Relaxed structures: CuAu(101) on Ta2O5(111) (B-type pentoxide structure)

The metal film is strained to fit the substrate, and the learned potential PET-MAD placed it. DFT then relaxed the substrate's upper half and the film's two nearest planes, with the rest of the film rigid.

The substrate's slab alone (60 O and 24 Ta atoms), relaxed in r2SCAN+rVV10:
84
Lattice="6.3819 7.3254 0 -7.2874 7.3254 0 0 0 29.3673" pbc="T T F"
O -4.645 8.37 5.5
O 2.19 8.37 5.5
O -6.774 6.979 5.936
O 0.061 6.979 5.936
O -4.421 4.797 5.952
O 2.413 4.797 5.952
O 0.587 2.85 6.247
O 0.134 10.175 6.247
O -2.36 2.781 6.409
Ta -4.764 6.576 6.381
Ta 2.071 6.576 6.381
Ta -4.797 9.995 6.421
Ta 2.038 9.995 6.421
O -2.813 10.106 6.409
O -2.901 6.971 7.013
O 3.934 6.97 7.013
O -1.029 4.953 7.202
O -1.481 12.278 7.202
Ta -1.045 6.835 7.433
Ta 5.79 6.835 7.433
Ta -0.874 3.128 7.468
Ta -1.327 10.454 7.468
O -5.647 6.394 7.989
O 1.188 6.394 7.989
O -4.906 9.376 8.139
O 1.929 9.375 8.139
O -0.198 1.28 8.318
O -0.65 8.605 8.318
O 0.588 3.772 9.036
O 0.135 11.097 9.036
O -1.99 3.111 9.109
O -2.442 10.436 9.109
O -1.056 6.126 9.492
O -1.509 13.452 9.492
Ta 1.219 1.891 9.84
O -3.92 5.445 9.83
O 2.915 5.445 9.83
Ta 1.007 5.528 9.813
Ta 0.767 9.217 9.84
Ta 0.554 12.854 9.813
O -5.733 7.46 10.263
O 1.102 7.46 10.263
O -2.856 8.037 10.404
O 3.978 8.036 10.404
Ta -2.333 2.691 10.824
Ta -2.483 6.286 10.82
Ta 4.337 6.284 10.825
O -4.663 10.004 10.848
Ta -2.713 9.988 10.842
O 2.138 10.069 10.831
O -0.28 2.077 11.138
O -0.718 9.427 11.087
O -1.899 4.406 11.633
O 0.682 5.047 11.557
O 0.211 12.396 11.566
O -2.348 11.722 11.651
O -1.096 6.87 12.298
O 5.7 6.885 12.343
O -3.702 6.114 12.521
O 3.139 6.138 12.519
O 3.963 9.153 12.667
O -2.812 9.096 12.795
Ta -0.394 1.363 13.164
Ta -0.428 5.065 13.204
Ta -0.595 8.611 13.247
Ta -0.871 12.333 13.226
O -5.75 8.532 13.405
O 1.331 8.567 13.437
O -0.237 3.242 13.485
O -0.68 10.532 13.515
Ta -4.095 8.992 14.116
Ta -3.793 5.576 14.243
Ta 3.02 5.559 14.238
O 1.029 5.489 14.254
Ta 2.999 8.982 14.267
O 0.605 12.814 14.281
O -1.914 5.334 14.413
O -2.367 12.634 14.406
O 2.971 3.439 14.645
O 5.016 8.535 14.727
O 2.635 10.769 14.682
O -1.187 8.207 14.831
O -3.872 7.337 15.074
O 2.881 7.195 15.157

The strained film alone (32 Au and 32 Cu atoms), relaxed in r2SCAN+rVV10:
64
Lattice="6.3819 7.3254 0 -7.2874 7.3254 0 0 0 29.3673" pbc="T T F"
Au -0.092 3.342 17.048
Au 5.605 7.92 17.042
Au 1.275 8.835 17.046
Au 1.964 11.58 17.044
Au -2.368 12.501 17.043
Cu 2.414 4.261 17.062
Cu -1.911 5.173 17.055
Au 0.586 6.094 17.055
Au -3.73 7.006 17.066
Cu 3.099 7.004 17.064
Cu -1.233 7.922 17.074
Cu -5.554 8.836 17.062
Cu 3.787 9.749 17.066
Au -3.051 9.757 17.052
Cu -0.543 10.667 17.065
Cu 0.144 13.412 17.066
Cu -0.437 1.962 19.309
Au 2.054 2.885 19.32
Au -2.271 3.793 19.331
Cu 0.245 4.714 19.31
Cu -4.084 5.624 19.311
Au 2.741 5.631 19.322
Au -1.589 6.545 19.335
Cu 5.26 6.548 19.308
Au -5.91 7.46 19.319
Cu 0.931 7.463 19.312
Cu -3.397 8.383 19.315
Au 3.425 8.377 19.322
Au -0.903 9.295 19.326
Cu 1.614 10.209 19.31
Cu -2.714 11.126 19.312
Au -0.221 12.041 19.323
Au -0.397 3.406 21.56
Cu 2.11 4.322 21.56
Cu -2.218 5.238 21.56
Au 0.288 6.153 21.56
Au -4.04 7.069 21.56
Cu 2.794 7.069 21.56
Cu -1.534 7.985 21.56
Au 5.301 7.985 21.56
Cu -5.862 8.9 21.56
Au 0.973 8.9 21.56
Au -3.356 9.816 21.56
Cu 3.479 9.816 21.56
Cu -0.849 10.732 21.56
Au 1.657 11.647 21.56
Au -2.671 12.563 21.56
Cu -0.165 13.479 21.56
Cu -1.2 2.13 23.776
Au 1.306 3.046 23.776
Au -3.022 3.962 23.776
Cu -0.516 4.877 23.776
Cu -4.844 5.793 23.776
Au 1.991 5.793 23.776
Au -2.337 6.709 23.776
Cu 4.497 6.709 23.776
Au -6.666 7.624 23.776
Cu 0.169 7.624 23.776
Cu -4.159 8.54 23.776
Au 2.675 8.54 23.776
Au -1.653 9.456 23.776
Cu 0.853 10.371 23.776
Cu -3.475 11.287 23.776
Au -0.968 12.203 23.776

The substrate's slab alone (60 O and 24 Ta atoms), relaxed in r2SCAN+rVV10:
84
Lattice="6.3819 7.3254 0 -7.2874 7.3254 0 0 0 29.3673" pbc="T T F"
O -4.645 8.37 5.5
O 2.19 8.37 5.5
O -6.774 6.979 5.936
O 0.061 6.979 5.936
O -4.421 4.797 5.952
O 2.413 4.797 5.952
O 0.587 2.85 6.247
O 0.134 10.175 6.247
O -2.36 2.781 6.409
Ta -4.764 6.576 6.381
Ta 2.071 6.576 6.381
Ta -4.797 9.995 6.421
Ta 2.038 9.995 6.421
O -2.813 10.106 6.409
O -2.901 6.971 7.013
O 3.934 6.97 7.013
O -1.029 4.953 7.202
O -1.481 12.278 7.202
Ta -1.045 6.835 7.433
Ta 5.79 6.835 7.433
Ta -0.874 3.128 7.468
Ta -1.327 10.454 7.468
O -5.647 6.394 7.989
O 1.188 6.394 7.989
O -4.906 9.376 8.139
O 1.929 9.375 8.139
O -0.198 1.28 8.318
O -0.65 8.605 8.318
O 0.588 3.772 9.036
O 0.135 11.097 9.036
O -1.99 3.111 9.109
O -2.442 10.436 9.109
O -1.056 6.126 9.492
O -1.509 13.452 9.492
Ta 1.219 1.891 9.84
O -3.92 5.445 9.83
O 2.915 5.445 9.83
Ta 1.007 5.528 9.813
Ta 0.767 9.217 9.84
Ta 0.554 12.854 9.813
O -5.733 7.46 10.263
O 1.102 7.46 10.263
O -2.856 8.037 10.404
O 3.978 8.036 10.404
Ta -2.306 2.683 10.839
Ta -2.499 6.288 10.827
Ta 4.335 6.288 10.827
Ta -2.759 10.008 10.839
O -4.685 10.059 10.811
O 2.149 10.059 10.811
O -0.258 2.06 11.168
O -0.711 9.385 11.168
O -1.886 4.407 11.632
O 0.685 5.067 11.561
O -2.339 11.733 11.632
O 0.232 12.392 11.561
O -1.101 6.898 12.345
O 5.734 6.898 12.345
O -3.676 6.123 12.532
O 3.158 6.123 12.532
O -2.946 9.121 12.663
O 3.889 9.121 12.663
Ta -0.262 1.354 13.222
Ta -0.414 5.06 13.211
Ta -0.714 8.679 13.222
Ta -0.867 12.385 13.211
O -0.267 3.235 13.466
O -0.72 10.56 13.466
O -5.693 8.538 13.639
O 1.142 8.538 13.639
Ta -3.783 5.515 14.249
Ta 3.052 5.515 14.249
O 1.064 5.409 14.27
Ta -3.83 8.933 14.268
Ta 3.004 8.933 14.268
O 0.611 12.735 14.27
O -1.88 5.336 14.426
O -2.333 12.661 14.426
O -1.816 8.53 14.716
O 5.018 8.53 14.716
O -4.167 10.711 14.707
O 2.667 10.711 14.707
O -3.941 7.147 15.161
O 2.893 7.147 15.161

The strained film alone (32 Au and 32 Cu atoms), relaxed in r2SCAN+rVV10:
64
Lattice="6.3819 7.3254 0 -7.2874 7.3254 0 0 0 29.3673" pbc="T T F"
Au 0.033 2.737 16.999
Au 0.718 5.484 16.999
Au -3.61 6.399 16.999
Au 5.731 7.315 16.999
Au 1.403 8.231 16.999
Au -2.926 9.146 16.999
Au 2.087 10.978 16.999
Au -2.241 11.893 16.999
Cu 2.553 3.653 17.06
Cu -1.775 4.568 17.06
Cu 3.237 6.4 17.06
Cu -1.091 7.315 17.06
Cu -5.419 8.231 17.06
Cu 3.922 9.147 17.06
Cu -0.406 10.062 17.06
Cu 0.278 12.809 17.06
Cu -0.516 1.411 19.259
Au 1.994 2.328 19.311
Au -2.335 3.244 19.311
Cu 0.169 4.158 19.259
Cu -4.159 5.074 19.259
Au 2.678 5.075 19.311
Au -1.65 5.991 19.311
Cu 5.182 5.989 19.259
Au -5.978 6.907 19.311
Cu 0.854 6.905 19.259
Cu -3.475 7.821 19.259
Au 3.363 7.822 19.311
Au -0.965 8.738 19.311
Cu 1.538 9.652 19.259
Cu -2.79 10.568 19.259
Au -0.281 11.485 19.311
Au -0.312 2.815 21.535
Cu 2.195 3.73 21.535
Cu -2.133 4.646 21.535
Au 0.373 5.562 21.535
Au -3.955 6.477 21.535
Cu 2.879 6.477 21.535
Cu -1.449 7.393 21.535
Au 5.386 7.393 21.535
Cu -5.777 8.309 21.535
Au 1.057 8.309 21.535
Au -3.271 9.224 21.535
Cu 3.564 9.224 21.535
Cu -0.764 10.14 21.535
Au 1.742 11.056 21.535
Au -2.586 11.971 21.535
Cu -0.08 12.887 21.535
Cu -1.115 1.539 23.751
Au 1.391 2.454 23.751
Au -2.937 3.37 23.751
Cu -0.431 4.286 23.751
Cu -4.759 5.201 23.751
Au 2.076 5.201 23.751
Au -2.252 6.117 23.751
Cu 4.582 6.117 23.751
Au -6.581 7.033 23.751
Cu 0.254 7.033 23.751
Cu -4.074 7.948 23.751
Au 2.76 7.948 23.751
Au -1.568 8.864 23.751
Cu 0.938 9.78 23.751
Cu -3.39 10.695 23.751
Au -0.883 11.611 23.751
